Relaxed structures from a DFT study of the aqueous cleavage of the Si-N bond of Si(OH)3-NHBH2 (a cluster model of SiBN) by HF; 3 further explicit waters

They can include metastable forms and fragments. Learned potentials proposed many of the starting structures.

The reactants' complex (1 B, 1 F, 13 H, 1 N, 6 O and 1 Si atoms, singlet), relaxed in B3LYP-D4 in a continuum of water:
23
pbc="F F F"
B -0.333 -3.606 1.629
N -0.6 -2.242 1.812
Si -0.247 -0.972 0.692
O -0.767 0.4 1.389
O -0.964 -1.335 -0.726
O 1.385 -0.796 0.467
F -0.135 -0.025 -2.885
O -1.576 2.518 -0.127
O 2.485 1.579 -0.4
O 0.392 2.093 -1.975
H -0.621 -4.404 2.491
H 0.19 -3.971 0.6
H -1.031 -1.962 2.694
H -1.055 1.172 0.844
H -0.656 -0.885 -1.55
H 1.876 -1.528 0.062
H -0.341 2.315 -1.347
H -2.484 2.421 -0.456
H -1.559 3.377 0.325
H 2.152 0.739 -0.008
H 2.58 2.19 0.347
H 0.11 0.952 -2.482
H 1.2 1.969 -1.396

The products' complex (1 B, 1 F, 13 H, 1 N, 6 O and 1 Si atoms, singlet), relaxed in B3LYP-D4 in a continuum of water:
23
pbc="F F F"
B -1.528 -0.278 2.153
N -2.495 -0.81 1.298
Si -0.252 -0.651 -2.021
O 0.975 0.2 -2.65
O -1.192 0.35 -1.131
O 0.167 -1.984 -1.204
F -1.101 -1.167 -3.283
O 2.41 1.098 -0.532
O 0.174 2.407 0.274
O 1.952 -1.354 0.682
H -0.548 -0.932 2.418
H -1.678 0.836 2.595
H -2.466 -1.772 0.964
H 1.612 0.589 -1.995
H -1.689 -0.038 -0.378
H 0.823 -1.847 -0.462
H 2.234 -0.465 0.361
H -3.385 -0.351 1.116
H 1.718 1.697 -0.149
H 3.234 1.608 -0.565
H -0.389 1.765 -0.21
H -0.057 2.278 1.207
H 1.48 -1.18 1.512

An intermediate (1 B, 1 F, 13 H, 1 N, 6 O and 1 Si atoms, singlet), relaxed in B3LYP-D4 in a continuum of water:
23
pbc="F F F"
B -1.581 2.469 1.843
N -1.995 1.447 0.984
Si -1.15 0.168 0.099
O 0.455 0.808 0.469
O -0.79 -1.281 0.899
O -0.759 0.31 -1.541
F -2.704 -0.484 -0.357
O 1.622 -0.316 -2.701
O 2.483 -0.387 -0.258
O 1.594 -2.584 0.783
H -2.407 3.195 2.351
H -0.412 2.648 2.105
H -3.006 1.383 0.868
H 0.541 1.237 1.333
H -1.527 -1.909 0.885
H -1.467 -0.013 -2.116
H 0.733 -0.031 -2.363
H 1.947 0.424 -3.236
H 2.314 -0.405 -1.26
H 2.282 -1.322 0.088
H 1.632 0.178 0.102
H 1.512 -3.343 0.184
H 0.684 -2.191 0.839
